Relaxed surfaces of CrTiTaO6 (P42nm)

Miller indices refer to the conventional cell with roughly a = 4.6 Å, c = 9.0 Å. A slab's termination, or an adsorbate's site, needn't be the most stable one. Unless it was free, the lattice is the bulk crystal's, which may come from another functional.

A (110) slab with H added as an adsorbate (Cr12HO72Ta12Ti12, net moment 1 μB), relaxed in r2SCAN+U with the first 36 atoms held:
109
Lattice="9.0053 0 0 0 13.097 0 0 0 24.0476" pbc="T T F"
O 8.979 -0.001 6.21
O 8.979 6.547 6.211
O 2.988 0 6.285
O 6.004 0 6.275
O 2.989 6.547 6.284
O 6.005 6.546 6.276
O 7.464 2.048 7.329
O 7.462 4.501 7.333
Ti 7.427 6.545 7.284
O 7.463 8.596 7.33
O 7.461 11.048 7.33
Ti 7.425 13.095 7.283
Ta 1.468 0.001 7.355
O 4.49 2.042 7.353
O 1.526 2.063 7.369
O 1.527 4.485 7.372
O 4.49 4.503 7.353
Ta 1.47 6.549 7.356
O 1.526 8.611 7.37
O 4.491 8.59 7.352
O 1.525 11.033 7.37
O 4.49 11.052 7.352
Cr 4.489 6.547 7.463
Cr 4.488 13.095 7.464
Ti 2.967 3.274 7.633
Cr 9.001 3.274 7.556
Ti 2.965 9.825 7.632
Cr 9 9.822 7.555
Ta 5.996 3.272 7.657
Ta 5.995 9.82 7.656
O 6.045 0 8.806
O 0.043 6.546 8.8
O 2.966 6.547 8.842
O 6.043 6.549 8.806
O 0.043 13.095 8.799
O 2.967 13.096 8.842
O 0.036 3.262 9.438
O 3.001 3.265 9.48
O 5.973 3.266 9.5
O 3.012 9.832 9.477
O 6.002 9.829 9.511
O 9.003 9.836 9.48
Ti 3.001 0.016 10.726
Cr 0.022 13.092 10.725
Ta 6.043 0.003 10.766
O 1.536 1.305 10.789
O 4.509 1.284 10.792
O 7.509 1.309 10.793
Ta 1.41 3.283 10.776
Cr 4.48 3.266 10.767
Ti 7.565 3.281 10.791
O 1.525 5.228 10.784
O 4.512 5.248 10.782
O 7.509 5.229 10.795
Ti 2.989 6.547 10.762
Ta 6.015 6.52 10.77
Cr 0.022 6.555 10.776
O 1.524 7.889 10.774
O 4.514 7.856 10.776
O 7.503 7.915 10.773
Ta 1.488 9.823 10.773
Cr 4.494 9.822 10.776
Ti 7.546 9.794 10.774
O 7.497 11.743 10.787
O 1.535 11.775 10.786
O 4.513 11.796 10.796
O 6.005 9.822 12.043
O 3.012 3.265 12.079
O 5.958 3.26 12.069
O -0.001 9.834 12.078
O 3.012 9.823 12.08
O 0.068 3.255 12.174
O 0.045 0.004 12.743
O 2.962 6.556 12.722
O 6.044 6.569 12.749
O 6.036 0.005 12.801
O 0.048 6.566 12.758
O 2.97 13.096 12.803
Ti 2.971 3.285 13.891
Ta 5.991 3.279 13.899
Ti 2.968 9.82 13.914
Ta 6.002 9.813 13.892
Cr 9.004 9.835 14
Ta 1.384 0.014 14.053
Cr 0 3.266 14.054
Cr 4.49 6.556 14.087
Cr 4.516 13.095 14.097
O 1.544 2.031 14.239
O 4.486 2.036 14.25
O 1.533 4.48 14.225
O 4.484 4.504 14.207
O 7.463 4.497 14.235
Ta 1.48 6.54 14.196
O 1.527 8.63 14.2
O 4.486 8.604 14.208
O 7.475 8.608 14.228
O 1.533 11.065 14.177
O 4.502 11.061 14.21
O 7.453 11.064 14.231
Ti 7.369 0.009 14.33
O 7.451 2.032 14.264
Ti 7.433 6.541 14.262
O 2.994 6.568 15.277
O 6.011 6.56 15.275
O 8.981 6.554 15.34
O 8.987 13.085 15.327
O 3.005 13.047 15.385
O 5.975 13.09 15.365
H 3.134 0.219 16.295

A (110) slab with H added as an adsorbate (Cr12HO72Ta12Ti12, net moment 1 μB), relaxed in r2SCAN+U with the first 36 atoms held:
109
Lattice="9.0053 0 0 0 13.097 0 0 0 24.0476" pbc="T T F"
O 8.979 -0.001 6.21
O 8.979 6.547 6.211
O 2.988 0 6.285
O 6.004 0 6.275
O 2.989 6.547 6.284
O 6.005 6.546 6.276
O 7.464 2.048 7.329
O 7.462 4.501 7.333
Ti 7.427 6.545 7.284
O 7.463 8.596 7.33
O 7.461 11.048 7.33
Ti 7.425 13.095 7.283
Ta 1.468 0.001 7.355
O 4.49 2.042 7.353
O 1.526 2.063 7.369
O 1.527 4.485 7.372
O 4.49 4.503 7.353
Ta 1.47 6.549 7.356
O 1.526 8.611 7.37
O 4.491 8.59 7.352
O 1.525 11.033 7.37
O 4.49 11.052 7.352
Cr 4.489 6.547 7.463
Cr 4.488 13.095 7.464
Ti 2.967 3.274 7.633
Cr 9.001 3.274 7.556
Ti 2.965 9.825 7.632
Cr 9 9.822 7.555
Ta 5.996 3.272 7.657
Ta 5.995 9.82 7.656
O 6.045 0 8.806
O 0.043 6.546 8.8
O 2.966 6.547 8.842
O 6.043 6.549 8.806
O 0.043 13.095 8.799
O 2.967 13.096 8.842
O 0.045 3.252 9.429
O 2.998 3.258 9.476
O 5.977 3.261 9.5
O 3.011 9.835 9.476
O 6.002 9.832 9.511
O 9.003 9.84 9.48
Ti 3.003 0.009 10.693
Ta 6.044 0.009 10.745
O 1.536 1.299 10.813
O 4.507 1.283 10.786
O 7.503 1.307 10.811
Ta 1.414 3.276 10.785
Cr 4.479 3.266 10.766
Ti 7.577 3.294 10.799
O 1.521 5.225 10.783
O 4.511 5.247 10.777
O 7.51 5.23 10.784
Ti 2.982 6.54 10.768
Ta 6.007 6.525 10.771
Cr 0.018 6.552 10.776
O 1.524 7.888 10.774
O 4.516 7.856 10.776
O 7.501 7.915 10.773
Ta 1.488 9.821 10.777
Cr 4.493 9.823 10.779
Ti 7.546 9.793 10.776
O 7.49 11.744 10.799
O 1.54 11.776 10.803
O 4.508 11.797 10.787
Cr 0.022 13.087 10.788
O 6.002 9.826 12.046
O 0.038 3.265 12.147
O 3.01 3.267 12.077
O 5.964 3.265 12.058
O 3.012 9.825 12.083
O 9.003 9.829 12.073
O 2.965 6.553 12.714
O 6.048 6.561 12.747
O 0.048 6.561 12.757
O 0.027 13.08 12.837
O 2.997 13.094 12.773
O 6.016 13.09 12.793
Ti 2.974 3.291 13.901
Ta 5.993 3.277 13.894
Ti 2.966 9.808 13.923
Ta 6.002 9.815 13.897
Cr 0.001 9.836 13.992
Ta 1.607 0.015 14.093
Cr 0.001 3.262 14.053
Cr 4.49 6.554 14.085
Ti 7.35 0.009 14.185
O 1.55 2.04 14.221
O 4.493 2.037 14.245
O 7.449 2.024 14.244
O 1.541 4.484 14.216
O 4.488 4.507 14.203
O 7.453 4.498 14.245
Ta 1.475 6.536 14.196
O 1.524 8.621 14.19
O 4.492 8.596 14.197
O 7.474 8.608 14.231
O 1.535 11.048 14.19
O 4.501 11.052 14.234
O 7.463 11.062 14.227
Cr 4.503 13.093 14.165
Ti 7.429 6.538 14.268
O 2.994 6.572 15.272
O 6.007 6.566 15.277
O 8.982 6.552 15.343
O 6.043 13.081 15.336
O 2.97 13.069 15.356
O 8.998 13.088 15.416
H 8.995 0.012 16.375

A (110) slab with H added as an adsorbate (Cr12HO72Ta12Ti12, net moment 1 μB), relaxed in r2SCAN+U with the first 36 atoms held:
109
Lattice="9.0053 0 0 0 13.097 0 0 0 24.0476" pbc="T T F"
O 8.979 -0.001 6.21
O 8.979 6.547 6.211
O 2.988 0 6.285
O 6.004 0 6.275
O 2.989 6.547 6.284
O 6.005 6.546 6.276
O 7.464 2.048 7.329
O 7.462 4.501 7.333
Ti 7.427 6.545 7.284
O 7.463 8.596 7.33
O 7.461 11.048 7.33
Ti 7.425 13.095 7.283
Ta 1.468 0.001 7.355
O 4.49 2.042 7.353
O 1.526 2.063 7.369
O 1.527 4.485 7.372
O 4.49 4.503 7.353
Ta 1.47 6.549 7.356
O 1.526 8.611 7.37
O 4.491 8.59 7.352
O 1.525 11.033 7.37
O 4.49 11.052 7.352
Cr 4.489 6.547 7.463
Cr 4.488 13.095 7.464
Ti 2.967 3.274 7.633
Cr 9.001 3.274 7.556
Ti 2.965 9.825 7.632
Cr 9 9.822 7.555
Ta 5.996 3.272 7.657
Ta 5.995 9.82 7.656
O 6.045 0 8.806
O 0.043 6.546 8.8
O 2.966 6.547 8.842
O 6.043 6.549 8.806
O 0.043 13.095 8.799
O 2.967 13.096 8.842
O 0.043 9.839 9.427
O 3.012 3.267 9.477
O 6.002 3.269 9.511
O 9.003 3.265 9.479
O 2.997 9.834 9.475
O 5.977 9.832 9.5
Cr 0.022 0.007 10.725
Ti 2.999 13.086 10.727
O 1.533 1.323 10.781
O 4.511 1.301 10.79
O 7.497 1.354 10.78
Ta 1.488 3.279 10.773
Cr 4.495 3.274 10.777
Ti 7.55 3.297 10.774
O 1.524 5.209 10.776
O 4.516 5.242 10.778
O 7.501 5.183 10.778
Cr 0.022 6.543 10.777
Ti 2.992 6.557 10.764
Ta 6.018 6.572 10.771
O 4.51 7.848 10.776
O 1.524 7.87 10.784
O 7.511 7.87 10.786
Ta 1.409 9.816 10.781
Cr 4.477 9.829 10.761
Ti 7.573 9.814 10.799
O 1.535 11.794 10.796
O 4.508 11.813 10.794
O 7.509 11.788 10.794
Ta 6.039 13.09 10.768
O 6.005 3.268 12.043
O 3.011 3.27 12.079
O 9.004 3.259 12.079
O 3.009 9.83 12.073
O 5.962 9.83 12.055
O 0.043 9.838 12.154
O 0.043 0.008 12.743
O 2.962 6.544 12.719
O 6.043 6.54 12.748
O 2.969 0.011 12.801
O 6.034 0.008 12.798
O 0.048 6.539 12.757
Ti 2.966 3.281 13.914
Ta 6.001 3.282 13.892
Ti 2.973 9.815 13.89
Ta 5.993 9.816 13.89
Cr 9.003 3.264 14.001
Cr 4.515 0.006 14.096
Cr 4.49 6.544 14.086
Cr 0 9.835 14.062
Ta 1.384 13.087 14.052
O 1.532 2.035 14.187
O 4.496 2.04 14.219
O 7.455 2.035 14.24
O 1.526 4.47 14.188
O 4.487 4.495 14.195
O 7.472 4.49 14.22
Ta 1.479 6.564 14.195
O 1.541 8.618 14.225
O 4.483 8.595 14.21
O 7.455 8.598 14.24
O 1.552 11.072 14.224
O 4.49 11.063 14.236
Ti 7.431 6.559 14.265
O 7.44 11.071 14.25
Ti 7.368 13.088 14.332
O 8.987 0.002 15.327
O 2.994 6.524 15.276
O 6.008 6.529 15.275
O 8.982 6.539 15.341
O 3.004 0.043 15.385
O 5.971 0.009 15.364
H 3.138 12.863 16.292

A (110) slab with H added as an adsorbate (Cr12HO72Ta12Ti12, net moment 1 μB), relaxed in r2SCAN+U with the first 36 atoms held:
109
Lattice="9.0053 0 0 0 13.097 0 0 0 24.0476" pbc="T T F"
O 8.979 -0.001 6.21
O 8.979 6.547 6.211
O 2.988 0 6.285
O 6.004 0 6.275
O 2.989 6.547 6.284
O 6.005 6.546 6.276
O 7.464 2.048 7.329
O 7.462 4.501 7.333
Ti 7.427 6.545 7.284
O 7.463 8.596 7.33
O 7.461 11.048 7.33
Ti 7.425 13.095 7.283
Ta 1.468 0.001 7.355
O 4.49 2.042 7.353
O 1.526 2.063 7.369
O 1.527 4.485 7.372
O 4.49 4.503 7.353
Ta 1.47 6.549 7.356
O 1.526 8.611 7.37
O 4.491 8.59 7.352
O 1.525 11.033 7.37
O 4.49 11.052 7.352
Cr 4.489 6.547 7.463
Cr 4.488 13.095 7.464
Ti 2.967 3.274 7.633
Cr 9.001 3.274 7.556
Ti 2.965 9.825 7.632
Cr 9 9.822 7.555
Ta 5.996 3.272 7.657
Ta 5.995 9.82 7.656
O 6.045 0 8.806
O 0.043 6.546 8.8
O 2.966 6.547 8.842
O 6.043 6.549 8.806
O 0.043 13.095 8.799
O 2.967 13.096 8.842
O 0.049 3.259 9.427
O 2.998 3.262 9.477
O 5.977 3.266 9.5
O 0.002 9.835 9.479
O 3.012 9.833 9.476
O 6.003 9.829 9.51
Ti 2.984 0.014 10.721
Cr 0.017 13.09 10.744
Ta 6.028 0.004 10.764
O 1.528 1.303 10.801
O 4.504 1.285 10.791
O 7.504 1.309 10.792
Ta 1.411 3.283 10.784
Cr 4.477 3.267 10.761
Ti 7.576 3.28 10.795
O 1.527 5.227 10.788
O 4.513 5.25 10.778
O 7.515 5.228 10.785
Ti 2.997 6.543 10.764
Ta 6.023 6.523 10.77
Cr 0.024 6.554 10.776
O 1.526 7.887 10.775
O 4.517 7.854 10.776
O 7.504 7.915 10.772
Ta 1.492 9.818 10.776
Cr 4.496 9.821 10.776
Ti 7.553 9.801 10.77
O 7.495 11.741 10.781
O 1.529 11.775 10.796
O 4.506 11.794 10.791
O 6.007 9.824 12.04
O 3.013 3.265 12.077
O 5.964 3.27 12.052
O 0.001 9.83 12.076
O 3.015 9.822 12.08
O 0.044 3.26 12.154
O 2.97 6.556 12.717
O 6.054 6.56 12.749
O 2.967 0.001 12.789
O 8.997 0.001 12.783
O 0.05 6.564 12.759
O 6.043 13.084 12.786
Ti 2.983 3.288 13.894
Ta 6.004 3.282 13.884
Ti 2.977 9.796 13.915
Ta 6.013 9.841 13.888
Cr 0.012 9.835 13.996
Cr 4.515 -0.001 14.094
Ti 7.636 0.018 14.072
Cr 0.014 3.263 14.06
Cr 4.501 6.558 14.084
O 1.565 2.041 14.24
O 4.512 2.033 14.241
O 7.458 2.012 14.228
O 1.551 4.484 14.213
O 4.499 4.503 14.202
Ta 1.485 6.533 14.193
O 1.532 8.62 14.187
O 4.51 8.605 14.196
O 7.475 8.623 14.243
O 1.552 11.048 14.203
O 4.503 11.062 14.209
O 7.484 11.083 14.183
Ta 1.614 0.01 14.257
O 7.465 4.493 14.25
Ti 7.438 6.547 14.267
O 3.003 6.576 15.271
O 6.016 6.564 15.277
O 8.99 6.555 15.341
O 6.027 13.04 15.339
O 8.998 13.094 15.31
O 3.052 13.082 15.386
H 5.93 0.293 16.225

A (110) slab with H added as an adsorbate (Cr12HO72Ta12Ti12, net moment 1 μB), relaxed in r2SCAN+U with the first 36 atoms held:
109
Lattice="9.0053 0 0 0 13.097 0 0 0 24.0476" pbc="T T F"
O 8.979 -0.001 6.21
O 8.979 6.547 6.211
O 2.988 0 6.285
O 6.004 0 6.275
O 2.989 6.547 6.284
O 6.005 6.546 6.276
O 7.464 2.048 7.329
O 7.462 4.501 7.333
Ti 7.427 6.545 7.284
O 7.463 8.596 7.33
O 7.461 11.048 7.33
Ti 7.425 13.095 7.283
Ta 1.468 0.001 7.355
O 4.49 2.042 7.353
O 1.526 2.063 7.369
O 1.527 4.485 7.372
O 4.49 4.503 7.353
Ta 1.47 6.549 7.356
O 1.526 8.611 7.37
O 4.491 8.59 7.352
O 1.525 11.033 7.37
O 4.49 11.052 7.352
Cr 4.489 6.547 7.463
Cr 4.488 13.095 7.464
Ti 2.967 3.274 7.633
Cr 9.001 3.274 7.556
Ti 2.965 9.825 7.632
Cr 9 9.822 7.555
Ta 5.996 3.272 7.657
Ta 5.995 9.82 7.656
O 6.045 0 8.806
O 0.043 6.546 8.8
O 2.966 6.547 8.842
O 6.043 6.549 8.806
O 0.043 13.095 8.799
O 2.967 13.096 8.842
O 0.042 3.261 9.428
O 2.997 3.266 9.476
O 5.977 3.267 9.501
O 3.013 9.831 9.476
O 6.003 9.829 9.511
O 9.002 9.834 9.48
Ti 3.001 0.014 10.729
Cr 0.022 13.091 10.724
Ta 6.042 0.004 10.765
O 1.535 1.305 10.79
O 4.507 1.284 10.791
O 7.508 1.31 10.789
Ta 1.408 3.282 10.78
Cr 4.477 3.266 10.762
Ti 7.572 3.284 10.801
O 1.523 5.228 10.786
O 4.511 5.249 10.78
O 7.511 5.229 10.79
Ti 2.989 6.544 10.764
Ta 6.014 6.522 10.77
Cr 0.021 6.554 10.776
O 1.523 7.888 10.773
O 4.515 7.855 10.775
O 7.502 7.915 10.774
Ta 1.489 9.822 10.773
Cr 4.495 9.823 10.776
Ti 7.55 9.796 10.773
O 7.497 11.744 10.784
O 1.533 11.774 10.783
O 4.513 11.796 10.793
O 6.005 9.823 12.043
O 3.009 3.266 12.074
O 5.962 3.262 12.058
O -0.001 9.834 12.078
O 3.012 9.825 12.08
O 0.043 3.256 12.155
O 0.044 0.006 12.739
O 2.962 6.557 12.719
O 6.044 6.566 12.748
O 6.033 0 12.799
O 0.047 6.566 12.757
O 2.968 13.087 12.798
Ti 2.971 3.291 13.889
Ta 5.991 3.279 13.892
Ti 2.967 9.822 13.914
Ta 6.001 9.815 13.892
Cr 9.004 9.837 14.001
Ta 1.381 0.016 14.052
Cr 4.511 0 14.094
Cr 9.004 3.264 14.063
Cr 4.488 6.558 14.086
O 1.553 2.027 14.236
O 4.484 2.037 14.246
O 1.539 4.483 14.217
O 4.482 4.505 14.203
O 7.452 4.5 14.234
Ta 1.477 6.54 14.195
O 1.526 8.631 14.196
O 4.486 8.605 14.203
O 7.475 8.611 14.228
O 1.534 11.067 14.181
O 4.5 11.062 14.209
O 7.453 11.066 14.231
Ti 7.362 0.01 14.33
O 7.439 2.029 14.261
Ti 7.43 6.541 14.264
O 2.993 6.572 15.275
O 6.007 6.567 15.275
O 8.981 6.553 15.341
O 8.984 13.09 15.324
O 3.005 13.043 15.39
O 5.969 13.09 15.364
H 3.126 0.342 16.254
